Relaxed structures: KTaN2

In KTaN2, every Ta atom was replaced by As, Sb or Bi. Each began in the structure of KTaN2, and the atoms and the lattice relaxed within its symmetry.

KTaN2 (Fd-3m), unstable to distortion according to a learned potential, relaxed in r2SCAN (VASP):
{"group": "Fd-3m", "origin": 2, "cell": {"a": 8.851}, "sites": [["K", "8a", 0.125, 0.125, 0.125], ["N", "16d", 0, 0, 0.5], ["Ta", "8b", 0.125, 0.125, 0.625]]}

KTaN2 (Fd-3m), unstable to distortion according to a learned potential, relaxed in WC (Quantum ESPRESSO):
{"group": "Fd-3m", "origin": 2, "cell": {"a": 8.853}, "sites": [["K", "8a", 0.125, 0.125, 0.125], ["N", "16d", 0, 0, 0.5], ["Ta", "8b", 0.125, 0.125, 0.625]]}

KTaN2 (Fd-3m), unstable to distortion according to a learned potential, relaxed in r2SCAN+rVV10 (VASP):
{"group": "Fd-3m", "origin": 2, "cell": {"a": 8.837}, "sites": [["K", "8a", 0.125, 0.125, 0.125], ["N", "16d", 0, 0, 0.5], ["Ta", "8b", 0.125, 0.125, 0.625]]}

KTaN2 (Fd-3m), unstable to distortion according to a learned potential, relaxed in LDA (SIESTA):
{"group": "Fd-3m", "origin": 2, "cell": {"a": 8.775}, "sites": [["K", "8a", 0.125, 0.125, 0.125], ["N", "16d", 0, 0, 0.5], ["Ta", "8b", 0.125, 0.125, 0.625]]}

KAsN2 (Fd-3m), unstable to distortion according to a learned potential, relaxed in PBEsol (VASP):
{"group": "Fd-3m", "origin": 2, "cell": {"a": 8.05}, "sites": [["As", "8b", 0.125, 0.125, 0.625], ["K", "8a", 0.125, 0.125, 0.125], ["N", "16d", 0, 0, 0.5]]}

KAsN2 (Fd-3m), unstable to distortion according to a learned potential, relaxed in WC (Quantum ESPRESSO):
{"group": "Fd-3m", "origin": 2, "cell": {"a": 8.098}, "sites": [["As", "8b", 0.125, 0.125, 0.625], ["K", "8a", 0.125, 0.125, 0.125], ["N", "16d", 0, 0, 0.5]]}

KAsN2 (Fd-3m), unstable to distortion according to a learned potential, relaxed in r2SCAN+rVV10 (VASP):
{"group": "Fd-3m", "origin": 2, "cell": {"a": 7.991}, "sites": [["As", "8b", 0.125, 0.125, 0.625], ["K", "8a", 0.125, 0.125, 0.125], ["N", "16d", 0, 0, 0.5]]}

KAsN2 (Fd-3m), unstable to distortion according to a learned potential, relaxed in LDA (SIESTA):
{"group": "Fd-3m", "origin": 2, "cell": {"a": 8.063}, "sites": [["As", "8b", 0.125, 0.125, 0.625], ["K", "8a", 0.125, 0.125, 0.125], ["N", "16d", 0, 0, 0.5]]}

KSbN2 (Fd-3m), unstable to distortion according to a learned potential, relaxed in PBEsol (VASP) (doubtful: two programs disagree under PBEsol):
{"group": "Fd-3m", "origin": 2, "cell": {"a": 8.878}, "sites": [["K", "8a", 0.125, 0.125, 0.125], ["N", "16d", 0, 0, 0.5], ["Sb", "8b", 0.125, 0.125, 0.625]]}

KSbN2 (Fd-3m), unstable to distortion according to a learned potential, relaxed in WC (Quantum ESPRESSO):
{"group": "Fd-3m", "origin": 2, "cell": {"a": 8.872}, "sites": [["K", "8a", 0.125, 0.125, 0.125], ["N", "16d", 0, 0, 0.5], ["Sb", "8b", 0.125, 0.125, 0.625]]}

KSbN2 (Fd-3m), unstable to distortion according to a learned potential, relaxed in r2SCAN+rVV10 (VASP):
{"group": "Fd-3m", "origin": 2, "cell": {"a": 8.82}, "sites": [["K", "8a", 0.125, 0.125, 0.125], ["N", "16d", 0, 0, 0.5], ["Sb", "8b", 0.125, 0.125, 0.625]]}

KSbN2 (Fd-3m), unstable to distortion according to a learned potential, relaxed in LDA (SIESTA):
{"group": "Fd-3m", "origin": 2, "cell": {"a": 8.885}, "sites": [["K", "8a", 0.125, 0.125, 0.125], ["N", "16d", 0, 0, 0.5], ["Sb", "8b", 0.125, 0.125, 0.625]]}

KBiN2 (Fd-3m), unstable to distortion according to a learned potential, relaxed in PBEsol (VASP):
{"group": "Fd-3m", "origin": 2, "cell": {"a": 9.542}, "sites": [["Bi", "8b", 0.125, 0.125, 0.625], ["K", "8a", 0.125, 0.125, 0.125], ["N", "16d", 0, 0, 0.5]]}

KBiN2 (Fd-3m), unstable to distortion according to a learned potential, relaxed in WC (Quantum ESPRESSO):
{"group": "Fd-3m", "origin": 2, "cell": {"a": 9.578}, "sites": [["Bi", "8b", 0.125, 0.125, 0.625], ["K", "8a", 0.125, 0.125, 0.125], ["N", "16d", 0, 0, 0.5]]}

KBiN2 (Fd-3m), unstable to distortion according to a learned potential, relaxed in r2SCAN+rVV10 (VASP):
{"group": "Fd-3m", "origin": 2, "cell": {"a": 9.448}, "sites": [["Bi", "8b", 0.125, 0.125, 0.625], ["K", "8a", 0.125, 0.125, 0.125], ["N", "16d", 0, 0, 0.5]]}

KBiN2 (Fd-3m), unstable to distortion according to a learned potential, relaxed in LDA (SIESTA):
{"group": "Fd-3m", "origin": 2, "cell": {"a": 9.672}, "sites": [["Bi", "8b", 0.125, 0.125, 0.625], ["K", "8a", 0.125, 0.125, 0.125], ["N", "16d", 0, 0, 0.5]]}

KBiN2 (Fd-3m), held on the lattice of KTaN2, relaxed in r2SCAN (VASP):
{"group": "Fd-3m", "origin": 2, "cell": {"a": 8.851}, "sites": [["Bi", "8b", 0.125, 0.125, 0.625], ["K", "8a", 0.125, 0.125, 0.125], ["N", "16d", 0, 0, 0.5]]}

KBiN2 (Fd-3m), held on the lattice of KTaN2, relaxed in PBEsol (VASP):
{"group": "Fd-3m", "origin": 2, "cell": {"a": 8.843}, "sites": [["Bi", "8b", 0.125, 0.125, 0.625], ["K", "8a", 0.125, 0.125, 0.125], ["N", "16d", 0, 0, 0.5]]}

KBiN2 (Fd-3m), held on the lattice of KTaN2, relaxed in WC (Quantum ESPRESSO):
{"group": "Fd-3m", "origin": 2, "cell": {"a": 8.853}, "sites": [["Bi", "8b", 0.125, 0.125, 0.625], ["K", "8a", 0.125, 0.125, 0.125], ["N", "16d", 0, 0, 0.5]]}

KBiN2 (Fd-3m), held on the lattice of KTaN2, relaxed in r2SCAN+rVV10 (VASP):
{"group": "Fd-3m", "origin": 2, "cell": {"a": 8.837}, "sites": [["Bi", "8b", 0.125, 0.125, 0.625], ["K", "8a", 0.125, 0.125, 0.125], ["N", "16d", 0, 0, 0.5]]}

KBiN2 (Fd-3m), held on the lattice of KTaN2, relaxed in LDA (SIESTA):
{"group": "Fd-3m", "origin": 2, "cell": {"a": 8.775}, "sites": [["Bi", "8b", 0.125, 0.125, 0.625], ["K", "8a", 0.125, 0.125, 0.125], ["N", "16d", 0, 0, 0.5]]}
